Relaxed surfaces of ScOsB2 (Pnma)

Miller indices refer to the conventional cell with roughly a = 5.7 Å, b = 5.2 Å, c = 6.2 Å. A slab's termination, or an adsorbate's site, needn't be the most stable one. Unless it was free, the lattice is the bulk crystal's, which may come from another functional.

A (101) slab (24 B, 12 Os and 12 Sc atoms), relaxed in r2SCAN:
48
Lattice="5.1809 0 0 0 8.3561 0 0 0 26.195" pbc="T T F"
Os 3.886 2.38 7.642
Sc 3.886 7.879 7.588
Sc 1.295 3.797 7.691
B 0.41 1.483 8.301
B 2.18 1.483 8.301
B 0.459 6.085 8.283
B 2.131 6.085 8.283
Os 3.886 5.006 8.855
Os 1.295 7.971 8.952
B 2.973 3.041 9.412
B 4.798 3.041 9.412
B 3.017 6.866 9.678
B 4.754 6.866 9.678
Sc 3.886 0.751 10.268
Os 1.295 2.148 10.422
Sc 1.295 4.959 10.4
Os 3.886 6.218 11.593
Sc 3.886 3.369 11.699
Sc 1.295 7.633 11.745
B 0.417 1.509 12.349
B 2.174 1.509 12.349
B 0.424 5.392 12.638
B 2.167 5.392 12.638
Os 3.886 0.408 13.093
Os 1.295 3.401 13.102
B 3.014 6.773 13.557
B 4.757 6.773 13.557
B 3.007 2.3 13.846
B 4.764 2.3 13.846
Sc 3.886 4.531 14.45
Sc 1.295 0.44 14.496
Os 1.295 5.946 14.602
Os 3.886 1.661 15.773
Sc 3.886 7.206 15.795
Sc 1.295 3.057 15.927
B 0.427 5.299 16.517
B 2.164 5.299 16.517
B 0.382 0.767 16.783
B 2.208 0.767 16.783
Os 3.886 4.193 17.243
Os 1.295 7.159 17.34
B 3.001 2.326 17.894
B 4.771 2.326 17.894
B 3.05 6.08 17.912
B 4.722 6.08 17.912
Sc 3.886 0.011 18.504
Os 1.295 1.428 18.553
Sc 1.295 4.286 18.607

A (210) slab (40 B, 20 Os and 20 Sc atoms), relaxed in r2SCAN:
80
Lattice="6.1644 0 0 0 11.798 0 0 0 26.6485" pbc="T T F"
B 6.112 3.616 7.633
B 3.135 9.515 7.633
Sc 2.05 2.415 7.787
Sc 1.032 8.314 7.787
B 0.382 0.584 7.859
B 2.7 6.483 7.859
Os 1.097 5.239 8.207
Os 1.985 11.138 8.207
Os 5.216 1.96 8.583
Os 4.03 7.859 8.583
Sc 4.19 4.831 8.839
Sc 5.057 10.73 8.839
B 3.319 0.747 9.071
B 5.928 6.646 9.071
B 0.227 3.551 9.381
B 2.855 9.45 9.381
B 3.333 2.292 9.872
B 5.913 8.191 9.872
B 0.199 5.127 10.154
B 2.883 11.026 10.154
Sc 1.05 1.137 10.328
Sc 2.032 7.036 10.328
Os 2.022 3.884 10.556
Os 1.06 9.783 10.556
Os 4.196 0.656 11.1
Os 5.051 6.555 11.1
Sc 5.104 3.448 11.427
Sc 4.143 9.347 11.427
B 3.294 5.314 11.573
B 5.952 11.213 11.573
B 2.895 2.252 11.752
B 0.187 8.151 11.752
B 5.958 0.945 12.419
B 3.289 6.844 12.419
B 2.885 3.79 12.598
B 0.197 9.689 12.598
Sc 1.051 5.654 12.758
Sc 2.031 11.553 12.758
Os 1.121 2.547 13.054
Os 1.961 8.446 13.054
Os 4.203 5.205 13.595
Os 5.044 11.104 13.595
Sc 4.133 2.098 13.891
Sc 5.114 7.997 13.891
B 5.967 3.961 14.05
B 3.28 9.86 14.05
B 0.207 0.908 14.23
B 2.875 6.807 14.23
B 5.977 5.5 14.897
B 3.269 11.399 14.897
B 0.212 2.438 15.075
B 2.87 8.337 15.075
Sc 2.022 4.304 15.222
Sc 1.06 10.203 15.222
Os 1.968 1.197 15.548
Os 1.114 7.096 15.548
Os 5.105 3.868 16.092
Os 4.142 9.767 16.092
Sc 5.114 0.715 16.321
Sc 4.132 6.614 16.321
B 3.281 2.625 16.495
B 5.966 8.524 16.495
B 0.251 5.46 16.776
B 2.831 11.359 16.776
B 3.31 4.201 17.267
B 5.937 10.1 17.267
B 2.845 1.105 17.578
B 0.237 7.004 17.578
Sc 1.107 2.921 17.81
Sc 1.975 8.82 17.81
Os 2.134 5.792 18.065
Os 0.948 11.691 18.065
Os 4.179 2.513 18.442
Os 5.068 8.412 18.442
B 5.782 1.268 18.79
B 3.464 7.167 18.79
Sc 5.133 5.337 18.862
Sc 4.114 11.236 18.862
B 3.03 4.136 19.016
B 0.052 10.035 19.016

A (100) slab (16 B, 8 Os and 8 Sc atoms), relaxed in r2SCAN:
32
Lattice="5.1809 0 0 0 6.1644 0 0 0 26.064" pbc="T T F"
Sc 1.295 5.055 7.599
B 2.956 3.326 8.272
B 4.815 3.326 8.272
Os 1.295 2.142 8.531
Os 3.886 5.026 9.194
B 0.435 0.184 9.422
B 2.156 0.184 9.422
Sc 3.886 1.935 9.992
Sc 1.295 4.079 10.326
B 3.005 5.973 11.026
B 4.767 5.973 11.026
Os 1.295 1.1 11.263
Os 3.886 4.191 11.987
B 0.43 2.89 12.249
B 2.161 2.89 12.249
Sc 3.886 1.054 12.945
Sc 1.295 5.111 13.119
B 3.02 3.274 13.815
B 4.751 3.274 13.815
Os 1.295 1.973 14.077
Os 3.886 5.064 14.801
B 0.414 0.192 15.038
B 2.176 0.192 15.038
Sc 3.886 2.085 15.738
Sc 1.295 4.229 16.072
B 3.025 5.981 16.642
B 4.746 5.981 16.642
Os 1.295 1.139 16.87
Os 3.886 4.022 17.533
B 0.366 2.839 17.792
B 2.225 2.839 17.792
Sc 3.886 1.11 18.465

A (201) slab (32 B, 16 Os and 16 Sc atoms), relaxed in r2SCAN:
64
Lattice="5.1809 0 0 0 13.5582 0 0 0 24.3893" pbc="T T F"
Sc 3.886 0.503 7.484
B 0.44 12.163 7.653
B 2.151 12.163 7.653
B 3.016 8.917 7.821
B 4.755 8.917 7.821
Sc 3.886 6.571 7.898
Os 3.886 10.975 7.982
Os 3.886 3.353 8.401
Os 1.295 7.901 8.513
B 0.409 2.235 8.679
B 2.182 2.235 8.679
Os 1.295 0.245 8.8
Sc 1.295 4.642 8.836
Sc 1.295 10.454 9.164
B 3.014 12.55 9.211
B 4.757 12.55 9.211
B 0.425 6.62 10.088
B 2.165 6.62 10.088
Sc 3.886 8.589 10.093
B 2.969 3.348 10.294
B 4.802 3.348 10.294
Sc 3.886 0.93 10.419
Os 3.886 5.348 10.434
Os 3.886 11.332 10.839
Os 1.295 2.19 10.965
Os 1.295 8.199 11.405
Sc 1.295 12.642 11.364
B 0.417 10.223 11.532
B 2.173 10.223 11.532
Sc 1.295 4.949 11.804
B 3.005 6.903 11.754
B 4.766 6.903 11.754
B 0.415 1.049 12.635
B 2.176 1.049 12.635
Sc 3.886 3.003 12.586
B 3.008 11.288 12.858
B 4.764 11.288 12.858
Sc 3.886 8.869 13.026
Os 3.886 13.312 12.984
Os 3.886 5.762 13.424
Os 1.295 10.179 13.55
Os 1.295 2.604 13.956
Sc 1.295 7.022 13.97
B 0.379 4.605 14.095
B 2.212 4.605 14.095
B 3.016 1.332 14.301
B 4.756 1.332 14.301
Sc 1.295 12.921 14.297
B 0.424 8.961 15.178
B 2.167 8.961 15.178
Sc 3.886 11.056 15.225
Sc 3.886 3.31 15.554
Os 3.886 7.708 15.59
B 2.999 5.718 15.71
B 4.772 5.718 15.71
Os 3.886 0.051 15.876
Os 1.295 4.6 15.988
Os 1.295 10.536 16.407
Sc 1.295 1.382 16.491
B 0.426 12.594 16.568
B 2.165 12.594 16.568
B 3.03 9.348 16.736
B 4.741 9.348 16.736
Sc 1.295 7.45 16.905
